Relaxed crystal structures

Mg3ZnO4 (Cm), relaxed in HSE06:
{"group": "Cm", "cell": {"a": 11.673, "b": 3.275, "c": 5.658, "beta": 118.98}, "sites": [["Mg", "2a", 0, 0, 0], ["Mg", "2a", 0.2493, 0, 0.9159], ["Mg", "2a", 0.4988, 0, 0.5033], ["Zn", "2a", 0.7468, 0, 0.4174], ["O", "2a", 0.056, 0, 0.7239], ["O", "2a", 0.3045, 0, 0.3053], ["O", "2a", 0.5509, 0, 0.2199], ["O", "2a", 0.8057, 0, 0.8094]]}

Zn3BeO4 (I-42m), relaxed in HSE06:
{"group": "I-42m", "cell": {"a": 4.386, "c": 8.636}, "sites": [["Zn", "2a", 0, 0, 0], ["Zn", "4d", 0, 0.5, 0.25], ["Be", "2b", 0, 0, 0.5], ["O", "8i", 0.2194, 0.2194, 0.3883]]}

Sr3CaO4 (Pm-3m), relaxed in HSE06:
{"group": "Pm-3m", "cell": {"a": 5.077}, "sites": [["Sr", "3c", 0, 0.5, 0.5], ["Ca", "1a", 0, 0, 0], ["O", "1b", 0.5, 0.5, 0.5], ["O", "3d", 0.5, 0, 0]]}

CdZn3O4 (P3m1), relaxed in HSE06:
{"group": "P3m1", "cell": {"a": 3.318, "c": 10.859}, "sites": [["Cd", "1a", 0, 0, 0], ["Zn", "1a", 0, 0, 0.4962], ["Zn", "1b", "1/3", "2/3", 0.2592], ["Zn", "1b", "1/3", "2/3", 0.733], ["O", "1a", 0, 0, 0.2032], ["O", "1a", 0, 0, 0.6776], ["O", "1b", "1/3", "2/3", 0.4406], ["O", "1b", "1/3", "2/3", 0.9133]]}

Ca3CdO4 (Cmmm), relaxed in HSE06:
{"group": "Cmmm", "cell": {"a": 6.721, "b": 9.536, "c": 3.384}, "sites": [["Ca", "2a", 0, 0, 0], ["Ca", "4f", 0.25, 0.25, 0.5], ["Cd", "2b", 0.5, 0, 0], ["O", "4h", 0.2483, 0, 0.5], ["O", "4i", 0, 0.2477, 0]]}

Sr3CdO4 (Pm-3m), relaxed in HSE06:
{"group": "Pm-3m", "cell": {"a": 5.048}, "sites": [["Sr", "3c", 0, 0.5, 0.5], ["Cd", "1a", 0, 0, 0], ["O", "1b", 0.5, 0.5, 0.5], ["O", "3d", 0.5, 0, 0]]}

K3PaO4 (Cmmm), relaxed in HSE06:
{"group": "Cmmm", "cell": {"a": 7.393, "b": 10.934, "c": 3.616}, "sites": [["K", "2a", 0, 0, 0], ["K", "4f", 0.25, 0.25, 0.5], ["Pa", "2b", 0.5, 0, 0], ["O", "4h", 0.3017, 0, 0.5], ["O", "4i", 0, 0.3159, 0]]}
